Relaxed surfaces of W7Mo5 (Cmmm)

Miller indices refer to the conventional cell with roughly a = 6.4 Å, b = 19.0 Å, c = 3.2 Å. A slab's termination, or an adsorbate's site, needn't be the most stable one. Unless it was free, the lattice is the bulk crystal's, which may come from another functional.

A (130) slab (10 Mo and 14 W atoms), relaxed in RPBE with the first 12 atoms held:
24
Lattice="3.1872 0 0 0 13.5249 0 0 0 21.514" pbc="T T F"
W 0 2.254 6.211
W 1.594 4.492 6.224
Mo 0 6.754 6.193
W 1.594 9.017 6.204
W 0 11.258 6.208
Mo 1.594 13.522 6.196
Mo 1.594 2.247 8.381
Mo 0 4.496 8.386
W 1.594 6.749 8.38
W 0 9.01 8.381
W 1.594 11.27 8.381
Mo 0 13.523 8.375
W 0 2.248 10.642
Mo 0 11.264 10.64
W 1.594 13.516 10.643
Mo 1.594 4.5 10.652
W 0 6.754 10.656
W 1.594 9.011 10.658
W 1.594 2.251 12.818
Mo 0 4.495 12.813
Mo 1.594 6.752 12.813
Mo 0 9.02 12.832
W 1.594 11.261 12.814
W 0 13.514 12.823

A (130) slab with O added as an adsorbate (20 Mo, 1 O and 28 W atoms), relaxed in RPBE with the first 24 atoms held:
49
Lattice="6.3743 0 0 0 13.5249 0 0 0 21.514" pbc="T T F"
W 0 2.254 6.211
W 3.187 2.254 6.211
W 1.594 4.492 6.224
W 4.781 4.492 6.224
Mo 0 6.754 6.193
Mo 3.187 6.754 6.193
W 1.594 9.017 6.204
W 4.781 9.017 6.204
W 0 11.258 6.208
W 3.187 11.258 6.208
Mo 1.594 13.522 6.196
Mo 4.781 13.522 6.196
Mo 1.594 2.247 8.381
Mo 4.781 2.247 8.381
Mo 0 4.496 8.386
Mo 3.187 4.496 8.386
W 1.594 6.749 8.38
W 4.781 6.749 8.38
W 0 9.01 8.381
W 3.187 9.01 8.381
W 1.594 11.27 8.381
W 4.781 11.27 8.381
Mo 0 13.523 8.375
Mo 3.187 13.523 8.375
W 0 2.246 10.627
W 3.187 2.252 10.629
W 3.187 6.772 10.632
Mo 0 11.267 10.63
Mo 3.187 11.269 10.632
W 1.594 13.518 10.635
W 4.78 13.518 10.635
Mo 1.596 4.515 10.668
Mo 4.778 4.515 10.668
W 0 6.757 10.667
W 1.597 9.01 10.667
W 4.777 9.01 10.667
W 1.591 2.248 12.804
W 4.783 2.248 12.804
Mo 0 4.441 12.837
Mo 3.187 4.493 12.776
Mo 3.187 8.997 12.828
Mo 0 9.138 12.818
W 1.6 11.286 12.814
W 4.774 11.286 12.814
W 0 13.523 12.814
W 3.187 13.519 12.816
Mo 1.587 6.775 12.883
Mo 4.788 6.775 12.883
O 0 6.125 14.032

A (130) slab with O added as an adsorbate (20 Mo, 1 O and 28 W atoms), relaxed in RPBE with the first 24 atoms held:
49
Lattice="6.3743 0 0 0 13.5249 0 0 0 21.514" pbc="T T F"
W 0 2.254 6.211
W 3.187 2.254 6.211
W 1.594 4.492 6.224
W 4.781 4.492 6.224
Mo 0 6.754 6.193
Mo 3.187 6.754 6.193
W 1.594 9.017 6.204
W 4.781 9.017 6.204
W 0 11.258 6.208
W 3.187 11.258 6.208
Mo 1.594 13.522 6.196
Mo 4.781 13.522 6.196
Mo 1.594 2.247 8.381
Mo 4.781 2.247 8.381
Mo 0 4.496 8.386
Mo 3.187 4.496 8.386
W 1.594 6.749 8.38
W 4.781 6.749 8.38
W 0 9.01 8.381
W 3.187 9.01 8.381
W 1.594 11.27 8.381
W 4.781 11.27 8.381
Mo 0 13.523 8.375
Mo 3.187 13.523 8.375
W 3.189 2.253 10.636
W 6.373 2.253 10.636
Mo 1.594 4.493 10.64
Mo 4.781 4.493 10.65
W 4.781 8.993 10.631
W 1.594 13.521 10.629
W 4.781 13.515 10.628
W 3.19 6.752 10.666
W 6.371 6.752 10.666
W 1.594 9.008 10.671
Mo 0 11.251 10.656
Mo 3.187 11.251 10.656
W 4.781 2.25 12.807
W 1.594 2.25 12.804
Mo 3.195 4.475 12.835
Mo 6.367 4.475 12.835
Mo 1.594 6.605 12.787
Mo 4.781 6.785 12.802
W 1.594 11.313 12.849
W 4.781 11.269 12.776
W 0.002 13.52 12.812
W 3.186 13.52 12.812
Mo 3.199 9.004 12.892
Mo 6.363 9.004 12.892
O 1.594 9.681 14.052

A (130) slab with O added as an adsorbate (20 Mo, 1 O and 28 W atoms), relaxed in RPBE with the first 24 atoms held:
49
Lattice="6.3743 0 0 0 13.5249 0 0 0 21.514" pbc="T T F"
W 1.594 2.25 6.207
W 4.781 2.25 6.207
Mo 0 4.498 6.214
Mo 3.187 4.498 6.214
Mo 1.594 6.751 6.216
Mo 4.781 6.751 6.216
Mo 0 9.015 6.196
Mo 3.187 9.015 6.196
W 1.594 11.259 6.21
W 4.781 11.259 6.21
W 0 13.513 6.203
W 3.187 13.513 6.203
W 0 2.247 8.381
W 3.187 2.247 8.381
Mo 1.594 4.5 8.379
Mo 4.781 4.5 8.379
W 0 6.752 8.377
W 3.187 6.752 8.377
W 1.594 9.008 8.373
W 4.781 9.008 8.373
Mo 0 11.262 8.379
Mo 3.187 11.262 8.379
W 1.594 13.516 8.386
W 4.781 13.516 8.386
Mo 4.781 2.223 10.624
W 4.781 6.749 10.643
W 1.594 6.753 10.64
W 3.188 9.007 10.635
W 6.373 9.007 10.635
W 1.594 11.266 10.635
W 4.781 11.266 10.638
Mo 1.594 2.24 10.659
Mo 0 4.484 10.656
Mo 3.187 4.484 10.656
Mo 3.192 13.521 10.67
Mo 6.37 13.521 10.67
Mo 4.781 0.007 12.827
W 4.781 4.491 12.762
W 1.594 4.554 12.817
Mo 0.003 6.756 12.825
Mo 3.184 6.756 12.825
W 1.594 9.006 12.81
W 4.781 9.018 12.81
W 3.193 11.229 12.827
W 6.368 11.229 12.827
Mo 1.594 13.4 12.796
W 3.208 2.24 12.885
W 6.354 2.24 12.885
O 1.594 2.858 14.03
